Relaxed structures: Pnma NiGe(001) on Fm-3m Au(100)

5 cells of NiGe(001) on 11 of Au(100), with [1-10] along [01-3]; the film is strained by +3.4% and −1.2% in the plane and −1.2% along its normal. The learned potential PET-MAD placed the film on the substrate, for up to three pairs of terminations. DFT then relaxed up to 6 Å on each side of the interface, with the rest of the substrate held and the rest of the film rigid, and the same atoms of each slab alone.

The interface (66 Au, 40 Ge and 40 Ni atoms), relaxed in r2SCAN+rVV10:
146
Lattice="2.9074 5.8147 0 -11.6294 8.722 0 0 0 35.84" pbc="T T F"
Au -1.451 1.448 6.819
Au -4.358 4.355 6.819
Au -1.451 4.355 6.819
Au 1.456 4.355 6.819
Au -7.266 7.262 6.819
Au -4.358 7.262 6.819
Au -1.451 7.262 6.819
Au -10.173 10.17 6.819
Au -7.266 10.17 6.819
Au -4.358 10.17 6.819
Au -7.266 13.077 6.819
Au -2.906 2.9 8.855
Au 0.001 2.9 8.855
Au -5.814 5.807 8.855
Au -2.906 5.807 8.855
Au 0.001 5.807 8.855
Au -8.721 8.715 8.855
Au -5.814 8.715 8.855
Au -2.906 8.715 8.855
Au -8.721 11.622 8.855
Au -5.814 11.622 8.855
Au -8.721 14.529 8.855
Au -1.447 1.457 10.923
Au -4.354 4.364 10.923
Au -1.447 4.364 10.923
Au 1.46 4.364 10.923
Au -7.262 7.271 10.923
Au -4.354 7.271 10.923
Au -1.447 7.271 10.923
Au -10.169 10.179 10.923
Au -7.262 10.179 10.923
Au -4.354 10.179 10.923
Au -7.262 13.086 10.923
Au -8.716 8.715 12.934
Au -8.721 11.669 12.932
Au -0.005 0.013 12.997
Au -2.905 2.923 12.953
Au -0.021 2.909 12.97
Au -5.777 5.791 12.98
Au -2.916 5.794 12.976
Au 0.013 5.79 12.951
Au -5.784 8.72 12.988
Au -2.937 8.737 12.965
Au -5.772 11.607 12.959
Au -7.231 7.248 14.95
Au -1.482 7.277 14.861
Au -10.15 10.221 14.925
Au -7.332 10.219 14.949
Au 1.441 4.366 15.049
Au -7.177 13.046 14.987
Au -1.566 1.442 15.064
Au -4.326 4.341 15.122
Au -1.423 4.298 15.057
Au -4.367 7.175 15.111
Au -4.304 10.161 15.077
Au -11.44 8.764 16.83
Au -6.062 8.79 16.887
Au -2.425 5.931 17.025
Au -0.045 2.873 17.131
Au -8.844 11.548 17.109
Au -5.608 11.831 17.068
Au -3.405 2.6 17.166
Au -5.764 5.579 17.343
Au -3.245 8.652 17.321
Au 0.299 5.577 17.482
Au -8.773 8.792 17.582
Ge -7.007 10.542 18.733
Ge -1.636 1.839 18.821
Ge -3.634 4.659 18.771
Ge -5.168 7.605 18.899
Ge -8.806 13.401 18.988
Ni 0.6 1.227 19.321
Ni -1.245 4.238 19.301
Ni -4.7 10.016 19.263
Ni -2.945 7.006 19.411
Ni -6.507 12.852 19.419
Ni -3.483 2.668 20.02
Ni -7.036 8.543 20.017
Ni -5.32 5.588 20.068
Ni 1.064 5.679 20.103
Ni -8.747 11.347 20.066
Ge 0.584 3.297 20.53
Ge -7.576 6.194 20.589
Ge -9.312 9.051 20.633
Ge -2.901 9.068 20.552
Ge -1.183 6.186 20.651
Ge -5.554 9.45 21.535
Ge -0.312 0.738 21.588
Ge -2.062 3.642 21.557
Ge -3.826 6.511 21.605
Ge -7.32 12.319 21.626
Ni -4.38 4.17 22.188
Ni 2.009 4.186 22.197
Ni -6.111 7.093 22.192
Ni 0.298 7.12 22.213
Ni -7.851 9.986 22.213
Ni -3.8 8.551 22.85
Ni -0.297 2.748 22.857
Ni -2.039 5.632 22.889
Ni -10.186 8.544 22.881
Ni -5.518 11.436 22.87
Ge -6.147 5.069 23.479
Ge 0.247 5.081 23.483
Ge -7.893 7.97 23.479
Ge -1.508 7.983 23.476
Ge -9.643 10.891 23.476
Ge -1.757 1.82 24.448
Ge -3.501 4.728 24.448
Ge -5.246 7.635 24.448
Ge -6.99 10.542 24.448
Ge -8.734 13.45 24.448
Ni 0.524 1.251 25.06
Ni -1.22 4.159 25.06
Ni -9.361 7.066 25.06
Ni -2.964 7.066 25.06
Ni -4.709 9.973 25.06
Ni -3.518 2.721 25.738
Ni -5.263 5.629 25.738
Ni 1.133 5.629 25.738
Ni -7.007 8.536 25.738
Ni -8.752 11.443 25.738
Ge 0.6 3.297 26.276
Ge -7.541 6.204 26.276
Ge -1.145 6.204 26.276
Ge -9.285 9.111 26.276
Ge -2.889 9.111 26.276
Ge -0.342 0.705 27.38
Ge -2.086 3.612 27.38
Ge -3.831 6.519 27.38
Ge -5.575 9.427 27.38
Ge -7.32 12.334 27.38
Ni -4.348 4.197 27.863
Ni 2.049 4.197 27.863
Ni -6.092 7.104 27.863
Ni 0.304 7.104 27.863
Ni -7.836 10.011 27.863
Ni -0.194 2.794 28.473
Ni -1.939 5.701 28.473
Ni -10.079 8.608 28.473
Ni -3.683 8.608 28.473
Ni -5.428 11.516 28.473
Ge -6.163 5.054 29.003
Ge 0.233 5.054 29.003
Ge -7.907 7.962 29.003
Ge -1.511 7.962 29.003
Ge -9.652 10.869 29.003

The strained slab of Pnma NiGe(001) alone (40 Ge and 40 Ni atoms), relaxed in r2SCAN+rVV10:
80
Lattice="2.9074 5.8147 0 -11.6294 8.722 0 0 0 24" pbc="T T F"
Ge -1.426 1.946 6.821
Ge -6.671 10.785 6.835
Ge -9.019 13.284 6.98
Ge -3.633 4.561 7.06
Ge -5.394 7.59 7.063
Ni -1.344 4.183 7.57
Ni -3.206 6.876 7.577
Ni -11.116 9.634 7.551
Ni -4.672 9.822 7.614
Ni -6.743 13.018 7.565
Ni -3.31 2.486 8.116
Ni 0.957 5.803 8.081
Ni -7.068 8.803 8.095
Ni -8.621 11.25 8.111
Ni -5.391 5.55 8.22
Ge 0.653 3.228 8.454
Ge -7.633 6.302 8.494
Ge -2.723 8.97 8.536
Ge -1.272 6.197 8.706
Ge -9.28 9.104 8.765
Ge -0.413 0.67 9.704
Ge -2.057 3.561 9.733
Ge -5.565 9.43 9.735
Ge -7.346 12.309 9.739
Ge -3.913 6.468 9.776
Ni 1.978 4.143 10.234
Ni -6.186 7.104 10.248
Ni -4.363 4.114 10.277
Ni 0.26 7.056 10.33
Ni -7.823 10.001 10.344
Ni -0.278 2.688 10.974
Ni -2.052 5.609 10.969
Ni -3.786 8.532 10.968
Ni -10.21 8.552 10.968
Ni -5.523 11.452 10.971
Ge -6.15 5.064 11.543
Ge 0.242 5.029 11.568
Ge -7.911 7.966 11.582
Ge -1.51 7.954 11.585
Ge -9.641 10.888 11.579
Ge -1.76 1.804 12.546
Ge -3.505 4.712 12.546
Ge -5.249 7.619 12.546
Ge -6.994 10.526 12.546
Ge -8.738 13.434 12.546
Ni 0.521 1.235 13.158
Ni -1.224 4.143 13.158
Ni -9.364 7.05 13.158
Ni -2.968 7.05 13.158
Ni -4.713 9.957 13.158
Ni -3.522 2.705 13.836
Ni -5.266 5.613 13.836
Ni 1.13 5.613 13.836
Ni -7.011 8.52 13.836
Ni -8.755 11.428 13.836
Ge 0.596 3.281 14.373
Ge -7.545 6.188 14.373
Ge -1.148 6.188 14.373
Ge -9.289 9.095 14.373
Ge -2.893 9.095 14.373
Ge -0.346 0.689 15.478
Ge -2.09 3.596 15.478
Ge -3.835 6.503 15.478
Ge -5.579 9.411 15.478
Ge -7.323 12.318 15.478
Ni -4.351 4.181 15.961
Ni 2.045 4.181 15.961
Ni -6.096 7.088 15.961
Ni 0.301 7.088 15.961
Ni -7.84 9.995 15.961
Ni -0.198 2.778 16.571
Ni -1.943 5.685 16.571
Ni -10.083 8.592 16.571
Ni -3.687 8.592 16.571
Ni -5.431 11.5 16.571
Ge -6.167 5.038 17.101
Ge 0.23 5.038 17.101
Ge -7.911 7.946 17.101
Ge -1.515 7.946 17.101
Ge -9.655 10.853 17.101
